Relaxed structures: Fd-3m HfMo2(110) on Pbam Bi2Al4O9(001)

3 cells of HfMo2(110) on 2 of Bi2Al4O9(001), with [001] along [100]; the film is strained by +2.1% and +1.4% in the plane and −1.7% along its normal. The learned potential PET-MAD placed the film on the substrate, for up to three pairs of terminations. DFT then relaxed up to 6 Å on each side of the interface, with the rest of the substrate held and the rest of the film rigid, and the same atoms of each slab alone.

The interface (64 Al, 32 Bi, 30 Hf, 60 Mo and 144 O atoms), relaxed in r2SCAN+rVV10:
330
Lattice="7.6954 0 0 0 16.2032 0 0 0 50.4" pbc="T T F"
O 4.895 3.66 7.675
O 6.647 7.711 7.675
O 4.895 11.762 7.675
O 6.647 15.813 7.675
Bi 4.872 1.595 7.796
Bi 6.675 5.645 7.8
Bi 4.872 9.696 7.796
Bi 6.675 13.747 7.8
O 6.567 1.714 9.097
O 3.259 2.251 9.064
O 4.977 5.763 9.097
O 0.592 6.307 9.063
O 6.567 9.815 9.097
O 3.259 10.352 9.064
O 4.977 13.864 9.097
O 0.592 14.409 9.063
Al 7.449 0.026 9.238
Al 4.092 4.074 9.237
Al 7.449 8.127 9.238
Al 4.092 12.175 9.237
O 1 0.72 10.369
O 2.845 4.769 10.368
O 1 8.822 10.369
O 2.845 12.871 10.368
Al 2.677 1.298 10.458
Al 1.171 5.353 10.457
Al 2.677 9.399 10.458
Al 1.171 13.455 10.457
Al 6.632 2.748 10.564
O 5.025 3.432 10.633
Al 4.911 6.797 10.565
O 6.516 7.486 10.633
Al 6.632 10.85 10.564
O 5.025 11.534 10.633
Al 4.911 14.899 10.565
O 6.516 15.587 10.633
O 0.109 4.003 10.702
O 3.732 8.045 10.707
O 0.109 12.104 10.702
O 3.732 16.147 10.707
Al 0.004 0.007 11.894
O 2.818 2.42 11.86
Al 3.842 4.057 11.894
O 1.028 6.472 11.861
Al 0.004 8.109 11.894
O 2.818 10.522 11.86
Al 3.842 12.159 11.894
O 1.028 14.574 11.861
O 6.767 1.679 11.974
O 4.777 5.726 11.973
O 6.767 9.78 11.974
O 4.777 13.828 11.973
O 1.102 0.554 13.349
Bi 5.132 1.337 13.349
Bi 1.285 2.713 13.349
O 4.949 3.496 13.349
O 2.746 4.605 13.349
Bi 6.411 5.388 13.349
Bi 2.563 6.764 13.349
O 6.594 7.547 13.349
O 1.102 8.656 13.349
Bi 5.132 9.439 13.349
Bi 1.285 10.815 13.349
O 4.949 11.598 13.349
O 2.746 12.707 13.349
Bi 6.411 13.49 13.349
Bi 2.563 14.866 13.349
O 6.594 15.649 13.349
Al 0 0 14.826
O 6.722 1.67 14.77
O 2.874 2.381 14.77
Al 3.848 4.051 14.826
O 4.821 5.721 14.77
O 0.974 6.432 14.77
Al 0 8.102 14.826
O 6.722 9.771 14.77
O 2.874 10.482 14.77
Al 3.848 12.152 14.826
O 4.821 13.822 14.77
O 0.974 14.533 14.77
O 3.848 0 16.187
O 1.058 0.706 16.187
Al 2.703 1.313 16.187
Al 6.551 2.737 16.187
O 4.905 3.345 16.187
O 0 4.051 16.187
O 2.79 4.757 16.187
Al 1.145 5.364 16.187
Al 4.992 6.788 16.187
O 6.638 7.396 16.187
O 3.848 8.102 16.187
O 1.058 8.807 16.187
Al 2.703 9.415 16.187
Al 6.551 10.839 16.187
O 4.905 11.447 16.187
O 0 12.152 16.187
O 2.79 12.858 16.187
Al 1.145 13.466 16.187
Al 4.992 14.89 16.187
O 6.638 15.497 16.187
Al 0 0 17.548
Al 3.848 4.051 17.548
Al 0 8.102 17.548
Al 3.848 12.152 17.548
O 6.722 1.67 17.604
O 2.874 2.381 17.604
O 4.821 5.721 17.604
O 0.974 6.432 17.604
O 6.722 9.771 17.604
O 2.874 10.482 17.604
O 4.821 13.822 17.604
O 0.974 14.533 17.604
O 1.102 0.554 19.025
Bi 5.132 1.337 19.025
Bi 1.285 2.713 19.025
O 4.949 3.496 19.025
O 2.746 4.605 19.025
Bi 6.411 5.388 19.025
Bi 2.563 6.764 19.025
O 6.594 7.547 19.025
O 1.102 8.656 19.025
Bi 5.132 9.439 19.025
Bi 1.285 10.815 19.025
O 4.949 11.598 19.025
O 2.746 12.707 19.025
Bi 6.411 13.49 19.025
Bi 2.563 14.866 19.025
O 6.594 15.649 19.025
O 6.722 1.67 20.446
O 2.874 2.381 20.446
O 4.821 5.721 20.446
O 0.974 6.432 20.446
O 6.722 9.771 20.446
O 2.874 10.482 20.446
O 4.821 13.822 20.446
O 0.974 14.533 20.446
Al 0 0 20.503
Al 3.848 4.051 20.503
Al 0 8.102 20.503
Al 3.848 12.152 20.503
O 3.848 0 21.864
O 1.058 0.706 21.864
Al 2.703 1.313 21.864
Al 6.551 2.737 21.864
O 4.905 3.345 21.864
O 0 4.051 21.864
O 2.79 4.757 21.864
Al 1.145 5.364 21.864
Al 4.992 6.788 21.864
O 6.638 7.396 21.864
O 3.848 8.102 21.864
O 1.058 8.807 21.864
Al 2.703 9.415 21.864
Al 6.551 10.839 21.864
O 4.905 11.447 21.864
O 0 12.152 21.864
O 2.79 12.858 21.864
Al 1.145 13.466 21.864
Al 4.992 14.89 21.864
O 6.638 15.497 21.864
Al 0 0 23.225
Al 3.848 4.051 23.225
Al 0 8.102 23.225
Al 3.848 12.152 23.225
O 6.722 1.67 23.281
O 2.874 2.381 23.281
O 4.821 5.721 23.281
O 0.974 6.432 23.281
O 6.722 9.771 23.281
O 2.874 10.482 23.281
O 4.821 13.822 23.281
O 0.974 14.533 23.281
Bi 1.225 2.752 24.634
O 1.135 0.568 24.652
Bi 5.133 1.337 24.702
O 4.938 3.49 24.661
O 2.734 4.648 24.697
Bi 6.428 5.332 24.692
Bi 2.578 6.793 24.694
O 6.566 7.516 24.706
O 1.072 8.673 24.71
Bi 5.103 9.411 24.663
Bi 1.3 10.824 24.736
O 4.959 11.591 24.749
Bi 6.408 13.487 24.736
Bi 2.591 14.895 24.671
O 6.6 15.641 24.68
O 2.772 12.709 24.778
O 6.795 1.735 26.01
Al 0.051 0.037 26.082
O 2.77 2.482 26.083
Al 3.819 4.038 26.11
O 0.991 6.484 26.135
O 1.025 14.536 26.095
O 4.893 5.583 26.177
Al 7.619 8.066 26.15
O 6.581 9.671 26.189
O 2.913 10.468 26.175
Al 3.885 12.16 26.234
O 4.854 13.783 26.288
O 3.824 0.065 26.997
O 7.636 4.16 27.217
O 3.754 7.809 27.155
O 7.688 12.068 27.21
O 1.113 0.728 27.445
Al 2.735 1.35 27.432
O 4.856 3.207 27.406
Al 2.699 9.185 27.404
O 6.623 15.681 27.388
Al 6.57 2.769 27.465
Al 1.135 5.414 27.544
O 0.988 8.838 27.451
Al 1.057 13.432 27.493
Al 5.011 15.11 27.495
O 2.78 4.72 27.614
Al 4.98 6.567 27.641
Al 6.558 10.774 27.585
O 6.579 7.347 27.665
O 4.924 11.474 27.692
O 2.713 12.73 27.772
Al 7.608 0.281 28.699
Al 3.862 3.808 28.752
Al 0.053 8.167 28.813
O 0.656 14.55 28.829
O 6.707 1.801 28.893
Al 3.593 11.59 28.86
O 2.946 2.226 28.992
O 1.037 6.544 28.993
O 3.003 9.95 28.97
O 6.693 9.744 29.09
O 4.926 5.265 29.177
O 4.945 14.885 29.296
Bi 2.631 15.202 29.779
Bi 4.104 8.086 30.035
Bi 0.554 4.035 30.178
Bi 7.022 12.761 30.181
O 0.749 0.564 30.314
O 0.835 8.515 30.441
O 3.704 11.971 30.636
Mo 1.768 6.802 30.943
Mo 2.326 1.838 30.957
O 3.998 3.289 31.011
Mo 6.024 9.95 31.041
Mo 5.636 4.756 31.122
Mo 5.535 15.155 31.147
Mo 1.944 12.72 31.368
Mo 0.115 0.449 32.195
Mo 0.026 8.48 32.276
Hf 4.897 1.833 32.355
Hf 2.919 9.872 32.418
Hf 4.833 12.596 32.395
Hf 2.877 4.42 32.453
Mo 7.65 5.777 32.458
Mo 7.693 11.224 32.539
Hf 4.873 7.133 32.611
Mo 7.678 14.093 32.589
Mo 0.007 2.984 32.672
Hf 3.007 15.275 32.667
Mo 2.017 1.761 33.715
Mo 1.931 7.167 33.716
Mo 5.801 9.888 33.721
Mo 5.817 15.317 33.744
Mo 5.79 4.475 33.764
Mo 1.961 12.594 33.771
Mo 3.891 3.149 35.029
Mo 3.873 8.552 35.011
Hf 0.985 9.869 35.023
Mo 3.876 11.235 35.034
Mo 3.91 0.458 35.067
Hf 6.776 1.782 35.069
Hf 1.002 4.481 35.07
Mo 3.863 5.84 35.058
Hf 6.786 7.203 35.064
Hf 6.77 12.597 35.072
Mo 3.892 13.931 35.108
Hf 0.994 15.309 35.091
Mo 1.959 1.79 36.358
Mo 5.806 4.491 36.36
Mo 1.959 7.191 36.358
Mo 5.806 9.892 36.36
Mo 1.959 12.592 36.358
Mo 5.806 15.293 36.36
Mo 0.034 0.44 37.668
Hf 4.843 1.79 37.668
Mo 0.035 3.139 37.667
Hf 2.922 4.49 37.669
Mo 0.034 5.841 37.668
Hf 4.843 7.191 37.668
Mo 0.035 8.54 37.667
Hf 2.922 9.892 37.669
Mo 0.034 11.242 37.668
Hf 4.843 12.592 37.668
Mo 0.035 13.941 37.667
Hf 2.922 15.293 37.669
Mo 1.982 1.79 38.946
Mo 1.982 7.191 38.946
Mo 1.982 12.592 38.946
Mo 5.786 4.489 38.95
Mo 5.786 9.89 38.95
Mo 5.786 15.291 38.95
Mo 3.886 0.438 40.304
Hf 6.81 1.792 40.254
Mo 3.884 3.141 40.303
Hf 0.962 4.493 40.253
Mo 3.886 5.839 40.304
Hf 6.81 7.193 40.254
Mo 3.884 8.542 40.303
Hf 0.962 9.894 40.253
Mo 3.886 11.241 40.304
Hf 6.81 12.595 40.254
Mo 3.884 13.943 40.303
Hf 0.962 15.295 40.253
Mo 1.962 1.79 41.644
Mo 1.962 7.191 41.644
Mo 1.962 12.592 41.644
Mo 5.819 4.495 41.657
Mo 5.819 9.896 41.657
Mo 5.819 15.297 41.657
Mo 0.031 0.446 42.731
Hf 4.911 1.796 42.714
Mo 0.034 3.141 42.723
Hf 2.855 4.494 42.711
Mo 0.031 5.847 42.731
Hf 4.911 7.197 42.714
Mo 0.034 8.542 42.723
Hf 2.855 9.895 42.711
Mo 0.031 11.248 42.731
Hf 4.911 12.598 42.714
Mo 0.034 13.943 42.723
Hf 2.855 15.296 42.711

The strained slab of Fd-3m HfMo2(110) alone (30 Hf and 60 Mo atoms), relaxed in r2SCAN+rVV10:
90
Lattice="7.6954 0 0 0 16.2032 0 0 0 25.6" pbc="T T F"
Mo 1.991 1.825 7.102
Mo 5.748 4.529 7.102
Mo 1.991 7.226 7.102
Mo 5.748 9.929 7.102
Mo 1.991 12.628 7.102
Mo 5.748 15.331 7.102
Mo 0.022 0.479 8.124
Mo 0.021 3.18 8.126
Mo 0.022 5.881 8.124
Mo 0.021 8.581 8.126
Mo 0.022 11.281 8.124
Mo 0.021 13.982 8.126
Hf 4.817 1.83 8.282
Hf 2.921 4.531 8.282
Hf 4.817 7.231 8.282
Hf 2.921 9.932 8.282
Hf 4.817 12.632 8.282
Hf 2.921 15.333 8.282
Mo 1.949 1.83 9.496
Mo 5.789 4.531 9.496
Mo 1.949 7.231 9.495
Mo 5.789 9.932 9.496
Mo 1.949 12.632 9.496
Mo 5.789 15.333 9.496
Mo 3.869 0.479 10.842
Hf 6.768 1.83 10.791
Mo 3.869 3.18 10.842
Hf 0.97 4.531 10.791
Mo 3.869 5.881 10.842
Hf 6.768 7.231 10.791
Mo 3.869 8.581 10.842
Hf 0.97 9.932 10.791
Mo 3.869 11.282 10.842
Hf 6.768 12.632 10.791
Mo 3.869 13.982 10.842
Hf 0.97 15.333 10.791
Mo 1.945 1.83 12.117
Mo 5.793 4.531 12.118
Mo 1.945 7.231 12.117
Mo 5.793 9.932 12.118
Mo 1.945 12.632 12.117
Mo 5.793 15.333 12.118
Mo 0.02 0.48 13.427
Hf 4.829 1.83 13.427
Mo 0.021 3.179 13.426
Hf 2.909 4.53 13.427
Mo 0.02 5.881 13.427
Hf 4.829 7.231 13.427
Mo 0.021 8.58 13.426
Hf 2.909 9.932 13.427
Mo 0.02 11.282 13.427
Hf 4.829 12.632 13.427
Mo 0.021 13.982 13.426
Hf 2.909 15.333 13.427
Mo 1.968 1.83 14.705
Mo 5.772 4.529 14.709
Mo 1.968 7.231 14.705
Mo 5.772 9.93 14.709
Mo 1.968 12.632 14.705
Mo 5.772 15.331 14.709
Hf 6.796 1.832 16.012
Hf 0.948 4.533 16.012
Hf 6.796 7.234 16.012
Hf 0.948 9.934 16.012
Hf 6.796 12.634 16.012
Hf 0.948 15.335 16.012
Mo 3.873 0.478 16.062
Mo 3.87 3.181 16.061
Mo 3.873 5.879 16.062
Mo 3.87 8.582 16.061
Mo 3.873 11.28 16.062
Mo 3.87 13.983 16.061
Mo 1.948 1.83 17.402
Mo 5.805 4.535 17.415
Mo 1.948 7.231 17.402
Mo 5.805 9.936 17.415
Mo 1.948 12.632 17.402
Mo 5.805 15.337 17.415
Mo 0.017 0.486 18.49
Hf 4.898 1.836 18.473
Mo 0.021 3.181 18.482
Hf 2.842 4.534 18.469
Mo 0.017 5.887 18.49
Hf 4.898 7.237 18.473
Mo 0.021 8.582 18.482
Hf 2.842 9.935 18.469
Mo 0.017 11.288 18.49
Hf 4.898 12.638 18.473
Mo 0.021 13.983 18.482
Hf 2.842 15.336 18.469
